Relaxed structures: Pnma ThS2(011) on Pm-3m BaSnO3(110)

1 cell of ThS2(011) on 3 of BaSnO3(110), with [100] along [1-11]; the film is strained by +4.9% and −1.8% in the plane and −1.5% along its normal. The learned potential PET-MAD placed the film on the substrate, for up to three pairs of terminations. DFT then relaxed up to 6 Å on each side of the interface, with the rest of the substrate held and the rest of the film rigid, and the same atoms of each slab alone.

The interface (21 Ba, 63 O, 48 S, 21 Sn and 24 Th atoms), relaxed in r2SCAN+rVV10:
177
Lattice="4.1233 5.8312 0 -8.2465 5.8312 0 0 0 56" pbc="T T F"
O -6.184 4.471 6.7
O -2.061 4.47 6.7
O 2.063 4.471 6.7
Ba -4.122 5.684 7.708
Ba 0.001 5.684 7.708
Ba -4.122 11.515 7.708
O 0.001 2.621 7.852
Sn -2.06 2.974 7.949
Sn 2.063 2.974 7.949
O -4.122 8.452 7.852
O 0.001 8.452 7.852
Sn -2.06 8.805 7.949
O -6.185 7.136 9.147
O -2.061 7.136 9.147
O 2.062 7.136 9.147
O -2.065 4.23 9.52
O 2.058 4.23 9.52
O -2.065 10.061 9.52
O -0.001 0.017 10.779
Ba -0.002 2.889 10.83
Sn -6.185 5.826 10.783
O -4.124 5.848 10.779
Sn -2.062 5.826 10.783
O -0.001 5.848 10.779
Sn 2.061 5.826 10.783
Ba -4.126 8.72 10.83
Ba -0.003 8.72 10.83
O -2.062 1.458 12.252
O -6.185 4.373 12.252
O -2.062 4.373 12.252
O 2.062 4.373 12.252
O -6.185 7.289 12.252
O -2.062 7.289 12.252
Ba 0 0 13.71
O -4.123 2.916 13.71
Sn -2.062 2.916 13.71
O 0 2.916 13.71
Sn 2.062 2.916 13.71
Ba -4.123 5.831 13.71
Ba 0 5.831 13.71
O -4.123 8.747 13.71
Sn -2.062 8.747 13.71
O -2.062 1.458 15.168
O -6.185 4.373 15.168
O -2.062 4.373 15.168
O 2.062 4.373 15.168
O -6.185 7.289 15.168
O -2.062 7.289 15.168
O 0 0 16.625
Ba -4.123 2.916 16.625
Ba 0 2.916 16.625
Sn -6.185 5.831 16.625
O -4.123 5.831 16.625
Sn -2.062 5.831 16.625
O 0 5.831 16.625
Sn 2.062 5.831 16.625
Ba -4.123 8.747 16.625
O -2.062 1.458 18.083
O -6.185 4.373 18.083
O -2.062 4.373 18.083
O 2.062 4.373 18.083
O -6.185 7.289 18.083
O -2.062 7.289 18.083
Ba 0 0 19.541
O -4.123 2.916 19.541
Sn -2.062 2.916 19.541
O 0 2.916 19.541
Sn 2.062 2.916 19.541
Ba -4.123 5.831 19.541
Ba 0 5.831 19.541
O -4.123 8.747 19.541
Sn -2.062 8.747 19.541
O -2.062 1.458 20.999
O -6.185 4.373 20.999
O -2.062 4.373 20.999
O 2.062 4.373 20.999
O -6.185 7.289 20.999
O -2.062 7.289 20.999
Ba 0.008 2.925 22.427
Sn -6.191 5.821 22.439
O -4.131 5.832 22.44
Ba -4.117 8.735 22.435
O -4.125 11.654 22.431
Sn -2.07 5.826 22.461
Sn 2.071 5.84 22.46
O 0.006 5.859 22.491
Ba -0.018 8.743 22.48
O -2.113 4.311 23.819
O -6.214 7.286 23.845
O 2.084 4.449 23.944
O -2.068 7.193 24.026
O 2.109 7.223 24.045
O -2.05 10.191 23.955
O 0.051 3.09 25.118
O -4.151 8.771 25.095
Ba -4.25 5.728 25.304
Ba -8.15 5.781 25.339
Sn -6.167 8.745 25.294
O -0.01 8.667 25.27
Sn -2.005 2.957 25.352
Ba -0.013 5.86 25.358
Sn -2.13 8.706 25.476
O -2.064 4.551 26.589
O -6.221 7.2 26.645
O -2.273 10.06 27.05
S 2.34 4.407 27.452
S -2.842 7.184 27.47
S -1.057 1.869 27.626
S 0.046 8.242 28.324
Th -2.343 4.543 28.729
Th -6.531 7.756 28.673
Th -2.418 9.293 29.152
S -4.809 5.63 29.528
Th 1.587 6.403 29.619
S 0.175 4.022 29.792
S 0.117 0.51 30.605
S -1.763 6.763 30.719
S -4.948 8.634 31.04
S -2.594 2.965 31.274
S -1.788 9.73 32.039
S 1.435 5.537 32.255
Th -4.053 5.986 32.295
Th 0.107 3.061 32.427
Th -0.226 7.62 33.245
Th -4.321 10.549 33.237
S -1.52 5.107 33.455
S -6.509 6.788 33.462
S -1.528 1.785 34.391
S -3.373 7.926 34.395
S 1.661 3.889 34.967
S -4.315 4.196 34.97
S -0.207 6.708 35.908
S -3.461 10.865 35.901
Th -1.503 4.199 36.116
Th -5.648 7.1 36.122
Th 2.293 5.872 37.017
Th -1.859 8.774 37.025
S 0.105 2.111 37.241
S -3.153 6.261 37.234
S -3.161 2.94 38.171
S -5.006 9.081 38.174
S 0.028 5.043 38.747
S -5.948 5.351 38.75
S 3.153 6.188 39.681
S -1.84 7.863 39.688
Th 0.965 2.424 39.902
Th -3.136 5.353 39.895
Th 0.66 7.027 40.797
Th -3.492 9.929 40.805
S -1.528 3.266 41.021
S -4.786 7.416 41.014
S -4.794 4.094 41.951
S 1.608 4.404 41.954
S -1.605 6.198 42.526
S -7.581 6.505 42.53
S 1.52 7.343 43.461
S -3.473 9.017 43.468
Th -0.667 3.579 43.682
Th -4.768 6.508 43.675
Th 3.11 5.159 44.532
Th -0.884 8.253 44.529
S 1.766 2.691 44.78
S -3.133 4.509 44.791
S -6.472 5.229 45.736
S -0.025 5.6 45.739
S -1.053 1.665 46.161
S -3.1 7.511 46.166
S -3.997 2.844 47.293
S -5.199 9.889 47.296
Th -2.44 5.176 47.522
Th -6.874 7.641 47.513
Th 1.417 6.199 48.165
Th -2.432 9.498 48.167
S -0.092 3.96 48.777
S -4.949 5.836 48.785
S -0.078 0.332 49.329
S -1.524 7.034 49.336

The strained slab of Pnma ThS2(011) alone (48 S and 24 Th atoms), relaxed in r2SCAN+rVV10:
72
Lattice="4.1233 5.8312 0 -8.2465 5.8312 0 0 0 35.84" pbc="T T F"
S -0.737 2.042 7.03
S -3.428 6.979 7.027
S -0.021 8.216 7.593
S -4.891 10.081 7.594
Th -2.528 4.555 8.175
Th -6.398 7.833 8.174
Th 1.886 6.42 8.821
Th -2.558 8.879 8.811
S 0.226 4.178 9.043
S -5.12 5.364 9.036
S 0.183 0.743 10.185
S -1.901 6.55 10.182
S -2.641 2.999 10.62
S -4.963 8.456 10.618
S 1.481 5.539 11.565
S -1.861 9.558 11.553
Th 0.112 3.087 11.798
Th -4.133 5.832 11.798
Th -0.235 7.559 12.7
Th -4.33 10.488 12.692
S -1.529 5.046 12.91
S -6.518 6.727 12.917
S -1.537 1.724 13.846
S -3.382 7.865 13.85
S 1.652 3.828 14.422
S -4.324 4.135 14.426
S -0.216 6.647 15.363
S -3.47 10.804 15.356
Th -1.511 4.138 15.571
Th -5.657 7.04 15.577
Th 2.284 5.811 16.472
Th -1.868 8.713 16.48
S 0.096 2.051 16.697
S -3.162 6.201 16.69
S -3.17 2.879 17.626
S -5.015 9.02 17.63
S 0.019 4.982 18.202
S -5.957 5.29 18.206
S 3.144 6.127 19.136
S -1.849 7.802 19.143
Th 0.957 2.363 19.357
Th -3.144 5.292 19.351
Th 0.651 6.966 20.252
Th -3.501 9.868 20.26
S -1.537 3.205 20.477
S -4.795 7.355 20.469
S -4.803 4.033 21.406
S 1.599 4.344 21.409
S -1.614 6.137 21.982
S -7.59 6.444 21.985
S 1.511 7.282 22.916
S -3.482 8.957 22.923
Th -0.676 3.518 23.137
Th -4.777 6.447 23.13
Th 3.101 5.098 23.988
Th -0.892 8.192 23.985
S 1.757 2.63 24.235
S -3.142 4.448 24.247
S -6.481 5.168 25.191
S -0.034 5.539 25.195
S -1.062 1.604 25.617
S -3.108 7.45 25.621
S 0.117 8.614 26.749
S -5.208 9.828 26.751
Th -2.449 5.115 26.977
Th -6.883 7.58 26.969
Th 1.408 6.138 27.62
Th -2.441 9.437 27.622
S -0.101 3.899 28.232
S -4.958 5.775 28.24
S -0.086 0.271 28.785
S -1.533 6.973 28.791
